Relaxed structures: Im-3m Na(110) on Pm-3m LaZn(111)

8 cells of Na(110) on 4 of LaZn(111), with [3-31] along [1-21]; the film is strained by +1.6% and −3.8% in the plane and +1.0% along its normal. The learned potential PET-MAD placed the film on the substrate, for up to three pairs of terminations. DFT then relaxed up to 6 Å on each side of the interface, with the rest of the substrate held and the rest of the film rigid, and the same atoms of each slab alone.

The interface (La24Na32Zn24), relaxed in r2SCAN+rVV10:
80
Lattice="0 9.1523 0 -10.5681 0 0 0 0 35.84" pbc="T T F"
La -7.933 4.564 6.676
La -2.649 4.564 6.676
La -5.291 9.14 6.676
La -0.007 9.14 6.676
Zn -5.29 3.041 7.569
Zn -0.006 3.041 7.569
Zn -7.932 7.617 7.569
Zn -2.648 7.617 7.569
La -7.928 1.522 8.685
La -2.644 1.522 8.685
La -5.286 6.099 8.685
La -0.002 6.099 8.685
Zn -5.287 -0.001 9.709
Zn -0.003 -0.001 9.709
Zn -7.929 4.576 9.709
Zn -2.645 4.576 9.709
La -5.291 3.049 10.813
La -0.007 3.049 10.813
La -7.933 7.625 10.813
La -2.649 7.625 10.813
Zn -7.926 1.525 11.862
Zn -2.642 1.525 11.862
Zn -5.284 6.101 11.862
Zn 0 6.101 11.862
La -5.284 0 12.941
La 0 0 12.941
La -7.926 4.576 12.941
La -2.642 4.576 12.941
Zn -5.365 3.058 14.003
Zn -2.516 7.585 13.993
Zn -7.844 7.681 14.041
Zn -0.117 3.057 14.098
La -2.784 1.487 14.942
La -8.024 1.559 14.987
La -10.341 6.059 14.963
La -5.273 6.125 14.994
Zn -2.243 4.507 16.152
Zn -5.567 0.042 16.314
Zn -0.341 9.036 16.253
Zn -7.64 4.503 16.524
La -2.991 7.447 17.034
La -4.838 3.052 17.148
La -10.317 2.878 17.277
La -8.233 7.601 17.267
Zn -2.317 1.185 17.917
Zn -0.492 5.884 17.915
Zn -7.412 1.456 17.963
Zn -5.677 5.968 18.079
Na -4.925 0.246 19.578
Na -0.699 8.406 19.746
Na -6.631 3.76 20.123
Na -3.379 5.728 20.179
Na -2.102 2.644 20.415
Na -9.921 5.091 20.492
Na -8.802 1.247 20.561
Na -7.019 7.128 20.699
Na -2.788 8.836 22.885
Na -6.639 0.751 23.241
Na -4.196 3.109 23.185
Na -9.457 7.726 23.231
Na -0.167 2.035 23.333
Na -1.501 5.397 23.302
Na -8.029 4.25 23.375
Na -5.273 6.462 23.41
Na -4.744 0.258 26.186
Na -8.707 1.402 26.186
Na -2.102 2.546 26.186
Na -6.065 3.69 26.186
Na -10.028 4.834 26.186
Na -3.423 5.978 26.186
Na -7.386 7.122 26.186
Na -0.781 8.266 26.186
Na -6.725 0.834 29.17
Na -0.12 1.978 29.17
Na -4.083 3.122 29.17
Na -8.046 4.266 29.17
Na -1.441 5.41 29.17
Na -5.404 6.554 29.17
Na -9.367 7.698 29.17
Na -2.762 8.842 29.17

The strained slab of Im-3m Na(110) alone (Na32), relaxed in r2SCAN+rVV10:
32
Lattice="0 9.1523 0 -10.5681 0 0 0 0 22.4" pbc="T T F"
Na -4.73 0.266 6.771
Na -8.694 1.412 6.765
Na -2.088 2.554 6.768
Na -6.053 3.701 6.785
Na -10.017 4.843 6.785
Na -3.409 5.987 6.774
Na -7.38 7.137 6.776
Na -0.769 8.272 6.788
Na -6.717 0.855 9.697
Na -0.103 1.999 9.693
Na -4.058 3.133 9.697
Na -8.031 4.29 9.705
Na -1.428 5.429 9.699
Na -5.391 6.567 9.695
Na -9.357 7.721 9.702
Na -2.757 8.859 9.702
Na -4.733 0.272 12.65
Na -8.696 1.416 12.65
Na -2.091 2.56 12.65
Na -6.054 3.704 12.65
Na -10.017 4.848 12.65
Na -3.412 5.993 12.65
Na -7.375 7.137 12.65
Na -0.77 8.281 12.65
Na -6.715 0.849 15.635
Na -0.11 1.992 15.635
Na -4.072 3.136 15.635
Na -8.036 4.281 15.635
Na -1.431 5.425 15.635
Na -5.394 6.569 15.635
Na -9.357 7.713 15.635
Na -2.752 8.857 15.635

The interface (La24Na32Zn24), relaxed in r2SCAN+rVV10:
80
Lattice="0 9.1523 0 -10.5681 0 0 0 0 35.84" pbc="T T F"
Zn -5.29 3.044 6.685
Zn -0.006 3.044 6.685
Zn -7.933 7.62 6.685
Zn -2.648 7.62 6.685
La -7.932 1.517 7.238
La -2.648 1.517 7.238
La -5.29 6.093 7.238
La -0.006 6.093 7.238
Zn -7.933 4.568 8.28
Zn -2.649 4.568 8.28
Zn -5.291 9.145 8.28
Zn -0.007 9.145 8.28
La -5.29 3.049 9.587
La -0.006 3.049 9.587
La -7.932 7.625 9.587
La -2.648 7.625 9.587
Zn -7.926 1.527 10.501
Zn -2.642 1.527 10.501
Zn -5.285 6.103 10.501
Zn 0 6.103 10.501
La -5.284 0 11.621
La 0 0 11.621
La -7.926 4.576 11.621
La -2.642 4.576 11.621
Zn -5.284 3.051 12.7
Zn 0 3.051 12.7
Zn -7.926 7.627 12.7
Zn -2.642 7.627 12.7
La -7.921 1.535 13.798
La -2.656 1.535 13.822
La -10.56 6.098 13.799
La -5.284 6.109 13.824
Zn -5.303 0 14.77
Zn -7.907 4.554 14.77
Zn -2.64 4.578 14.761
Zn -0.003 9.145 14.762
La -0.003 3.039 15.813
La -7.957 7.62 15.839
La -2.639 7.647 15.832
La -5.256 3.048 15.924
Zn -7.948 1.546 17.07
Zn -0.029 6.043 17.077
Zn -5.305 6.182 17.14
Zn -2.563 1.54 17.175
La -5.271 0.076 17.825
La -7.947 4.609 17.828
La -2.683 4.621 17.824
La -10.514 9.055 17.843
Na -0.19 2.924 19.671
Na -2.81 7.619 19.939
Na -7.581 7.7 20.025
Na -3.424 1.912 20.345
Na -7.46 1.956 20.304
Na -5.327 5.093 20.259
Na -10.433 5.989 20.331
Na -0.083 0.19 21.432
Na -2.882 4.686 22.762
Na -4.707 8.079 22.877
Na -7.437 5.687 23.098
Na -9.864 3.322 23.197
Na -5.703 2.531 23.312
Na -8.186 0.034 23.5
Na -2.158 1.222 23.624
Na -0.548 6.931 23.623
Na -10.484 0.626 26.33
Na -3.879 1.77 26.33
Na -7.842 2.914 26.33
Na -1.237 4.058 26.33
Na -5.2 5.202 26.33
Na -9.163 6.346 26.33
Na -2.558 7.49 26.33
Na -6.521 8.634 26.33
Na -8.502 0.058 29.315
Na -1.897 1.202 29.315
Na -5.861 2.346 29.315
Na -9.823 3.49 29.315
Na -3.219 4.634 29.315
Na -7.181 5.778 29.315
Na -0.576 6.922 29.315
Na -4.54 8.066 29.315
